Relaxed structures: Fm-3m NaH(100) on C2/m In2Ge2O7(010)

6 cells of NaH(100) on 2 of In2Ge2O7(010), with [03-1] along [101]; the film is strained by −0.8% and −4.2% in the plane and +1.0% along its normal. The learned potential PET-MAD placed the film on the substrate, for up to three pairs of terminations. DFT then relaxed up to 6 Å on each side of the interface, with the rest of the substrate held and the rest of the film rigid, and the same atoms of each slab alone.

The interface (20 Ge, 48 H, 20 In, 48 Na and 70 O atoms), relaxed in r2SCAN+rVV10:
206
Lattice="3.5105 6.5385 0 -6.3665 6.5385 0 0 0 53.76" pbc="T T F"
O 0.713 1.854 6.734
O -2.145 4.686 6.73
O -0.715 8.393 6.734
O -3.573 11.225 6.73
In -0.715 3.272 6.945
In -2.143 9.811 6.945
O -3.897 6.54 7.814
O 1.042 6.54 7.814
Ge -3.05 5.064 8.198
Ge 1.888 5.064 8.198
Ge -4.744 8.017 8.198
Ge 0.195 8.017 8.198
O -1.941 2.545 8.494
O 0.513 3.999 8.496
O -3.369 9.083 8.494
O -0.915 10.538 8.496
O 0.666 1.473 9.681
O -2.095 5.066 9.68
O -0.762 8.011 9.681
O -3.523 11.605 9.68
In -0.714 3.271 10.095
In -2.143 9.809 10.095
In -0.001 0.001 11.039
In -1.429 6.539 11.039
O -1.387 1.701 11.323
O -0.042 4.838 11.324
O -2.815 8.24 11.323
O -1.47 11.377 11.324
O -3.183 3.269 12.758
O 1.755 3.269 12.758
Ge -3.974 4.805 12.758
Ge 0.964 4.805 12.758
O -2.644 5.948 12.758
O 2.294 5.948 12.758
O -5.15 7.129 12.758
O -0.212 7.129 12.758
Ge -3.82 8.272 12.758
Ge 1.118 8.272 12.758
O -1.421 1.696 14.222
O -0.007 4.842 14.222
O -2.849 8.235 14.222
O -1.435 11.38 14.222
In 0 0 14.463
In -1.428 6.539 14.463
In -0.714 3.269 15.458
In -2.142 9.808 15.458
O 0.707 1.573 15.699
O -2.135 4.966 15.699
O -0.721 8.111 15.699
O -3.563 11.504 15.699
O -1.93 2.679 17.163
O 0.502 3.86 17.163
Ge -3.106 5.003 17.163
Ge 1.832 5.003 17.163
O -3.897 6.538 17.163
O 1.041 6.539 17.163
Ge -4.688 8.074 17.163
Ge 0.25 8.074 17.163
O -3.358 9.217 17.163
O -0.926 10.398 17.163
O 0.707 1.573 18.626
O -2.135 4.966 18.626
O -0.721 8.111 18.626
O -3.563 11.504 18.626
In -0.714 3.269 18.867
In -2.142 9.808 18.867
In 0 0 19.862
In -1.428 6.539 19.862
O -1.421 1.696 20.103
O -0.007 4.842 20.103
O -2.849 8.235 20.103
O -1.435 11.38 20.103
O -3.183 3.269 21.567
O 1.755 3.269 21.567
Ge -3.974 4.805 21.567
Ge 0.964 4.805 21.567
O -2.644 5.948 21.567
O 2.294 5.948 21.567
O -5.15 7.129 21.567
O -0.212 7.129 21.567
Ge -3.82 8.272 21.567
Ge 1.118 8.272 21.567
O -1.402 1.683 23.007
O -0.01 4.856 23.018
O -2.805 8.256 23.003
O -1.472 11.362 23.008
In -1.438 6.541 23.279
In -2.859 13.06 23.269
In -0.698 3.26 24.195
In -2.148 9.817 24.292
O 0.798 1.499 24.481
O -2.159 4.978 24.506
O -3.591 11.605 24.605
O -0.776 8.008 24.651
O -1.871 2.504 25.794
O 0.445 3.902 25.878
O -3.38 9.217 25.908
O -0.966 10.533 25.918
Ge -3.049 5.018 26.024
Ge -4.66 8.008 25.984
Ge 1.823 4.978 26.078
Ge 0.236 8.031 26.081
O -3.663 6.618 26.355
O 0.975 6.487 26.487
O 0.669 1.504 27.392
In -0.716 3.119 27.452
O -2.073 4.779 27.454
O -0.453 8.435 27.63
O -3.745 11.282 27.597
In -2.143 9.838 27.665
Na 2.322 6.758 28.524
Na -1.051 6.493 28.682
H -2.831 8.666 28.894
H -1.528 11.129 28.927
H -1.281 2.603 29.059
Na -4.359 7.102 29.063
Na -3.157 3.784 29.342
H 0.98 5.634 29.989
Na -3.888 10.43 30.01
H -2.171 5.436 30.324
H 1.045 2.217 30.377
Na -0.381 3.995 30.624
H -3.549 10.441 32.396
Na 1.073 2.111 32.637
Na -2.166 5.547 32.612
H -0.324 10.311 32.57
Na 1.202 5.601 32.669
Na -2.023 8.698 32.708
Na -1.859 12.037 32.741
H -0.534 3.839 32.757
H -3.718 7.109 32.843
H -0.421 7.139 32.809
H 2.872 7.106 32.817
Na 1.264 8.707 32.848
H 1.064 2.208 35.153
Na -0.528 3.843 35.153
H -2.119 5.477 35.153
H 1.173 5.477 35.153
Na -3.711 7.112 35.153
Na -0.419 7.112 35.153
Na 2.874 7.112 35.153
H -2.01 8.746 35.153
H 1.282 8.746 35.153
Na -3.602 10.381 35.153
Na -0.31 10.381 35.153
H -1.901 12.016 35.153
Na 1.064 2.208 37.556
H -0.528 3.843 37.556
Na -2.119 5.477 37.556
Na 1.173 5.477 37.556
H -3.711 7.112 37.556
H -0.419 7.112 37.556
H 2.874 7.112 37.556
Na -2.01 8.746 37.556
Na 1.282 8.746 37.556
H -3.602 10.381 37.556
H -0.31 10.381 37.556
Na -1.901 12.016 37.556
H 1.064 2.208 39.959
Na -0.528 3.843 39.959
H -2.119 5.477 39.959
H 1.173 5.477 39.959
Na -3.711 7.112 39.959
Na -0.419 7.112 39.959
Na 2.874 7.112 39.959
H -2.01 8.746 39.959
H 1.282 8.746 39.959
Na -3.602 10.381 39.959
Na -0.31 10.381 39.959
H -1.901 12.016 39.959
Na 1.064 2.208 42.362
H -0.528 3.843 42.362
Na -2.119 5.477 42.362
Na 1.173 5.477 42.362
H -3.711 7.112 42.362
H -0.419 7.112 42.362
H 2.874 7.112 42.362
Na -2.01 8.746 42.362
Na 1.282 8.746 42.362
H -3.602 10.381 42.362
H -0.31 10.381 42.362
Na -1.901 12.016 42.362
H 1.07 2.215 44.747
H -2.113 5.485 44.747
H 1.179 5.485 44.747
H -2.004 8.754 44.747
H 1.288 8.754 44.747
H -1.895 12.023 44.747
Na -0.518 3.849 44.756
Na -3.701 7.118 44.756
Na -0.409 7.118 44.756
Na 2.883 7.118 44.756
Na -3.592 10.388 44.756
Na -0.3 10.388 44.756
Na 1.067 2.208 47.148
Na -2.117 5.477 47.148
Na 1.176 5.477 47.148
Na -2.008 8.747 47.148
Na 1.285 8.747 47.148
Na -1.899 12.016 47.148
H -0.529 3.847 47.163
H -3.712 7.116 47.163
H -0.42 7.116 47.163
H 2.872 7.116 47.163
H -3.603 10.385 47.163
H -0.311 10.385 47.163

The strained slab of Fm-3m NaH(100) alone (48 H and 48 Na atoms), relaxed in r2SCAN+rVV10:
96
Lattice="3.5105 6.5385 0 -6.3665 6.5385 0 0 0 30.24" pbc="T T F"
H 1.049 2.149 6.721
Na -0.541 3.782 6.744
H -2.136 5.415 6.728
H 1.158 5.418 6.721
Na -3.721 7.048 6.736
Na -0.429 7.049 6.732
Na 2.865 7.049 6.733
H -2.027 8.688 6.719
H 1.27 8.687 6.719
Na -3.616 10.322 6.726
Na -0.321 10.316 6.731
H -1.917 11.954 6.721
Na 1.049 2.143 9.128
H -0.542 3.783 9.129
Na -2.136 5.409 9.132
Na 1.158 5.411 9.128
H -3.726 7.052 9.137
H -0.435 7.051 9.131
H 2.858 7.051 9.131
Na -2.028 8.683 9.127
Na 1.267 8.681 9.123
H -3.619 10.319 9.134
H -0.326 10.318 9.134
Na -1.921 11.945 9.127
H 1.048 2.144 11.511
Na -0.544 3.778 11.511
H -2.135 5.413 11.511
H 1.157 5.413 11.511
Na -3.727 7.048 11.511
Na -0.434 7.048 11.511
Na 2.858 7.048 11.511
H -2.026 8.682 11.511
H 1.266 8.682 11.511
Na -3.618 10.317 11.511
Na -0.325 10.317 11.511
H -1.917 11.951 11.511
Na 1.048 2.144 13.914
H -0.544 3.778 13.914
Na -2.135 5.413 13.914
Na 1.157 5.413 13.914
H -3.727 7.048 13.914
H -0.434 7.048 13.914
H 2.858 7.048 13.914
Na -2.026 8.682 13.914
Na 1.266 8.682 13.914
H -3.618 10.317 13.914
H -0.325 10.317 13.914
Na -1.917 11.951 13.914
H 1.048 2.144 16.317
Na -0.544 3.778 16.317
H -2.135 5.413 16.317
H 1.157 5.413 16.317
Na -3.727 7.048 16.317
Na -0.434 7.048 16.317
Na 2.858 7.048 16.317
H -2.026 8.682 16.317
H 1.266 8.682 16.317
Na -3.618 10.317 16.317
Na -0.325 10.317 16.317
H -1.917 11.951 16.317
Na 1.048 2.144 18.72
H -0.544 3.778 18.72
Na -2.135 5.413 18.72
Na 1.157 5.413 18.72
H -3.727 7.048 18.72
H -0.434 7.048 18.72
H 2.858 7.048 18.72
Na -2.026 8.682 18.72
Na 1.266 8.682 18.72
H -3.618 10.317 18.72
H -0.325 10.317 18.72
Na -1.917 11.951 18.72
H 1.054 2.151 21.105
Na -0.534 3.785 21.114
H -2.129 5.42 21.105
H 1.163 5.42 21.105
Na -3.717 7.054 21.114
Na -0.425 7.054 21.114
Na 2.867 7.054 21.114
H -2.02 8.69 21.105
H 1.272 8.69 21.105
Na -3.608 10.323 21.114
Na -0.316 10.323 21.114
H -1.911 11.959 21.105
Na 1.051 2.144 23.506
H -0.545 3.783 23.521
Na -2.133 5.413 23.506
Na 1.16 5.413 23.506
H -3.728 7.052 23.521
H -0.436 7.052 23.521
H 2.856 7.052 23.521
Na -2.024 8.682 23.506
Na 1.269 8.682 23.506
H -3.619 10.321 23.521
H -0.327 10.321 23.521
Na -1.915 11.952 23.506
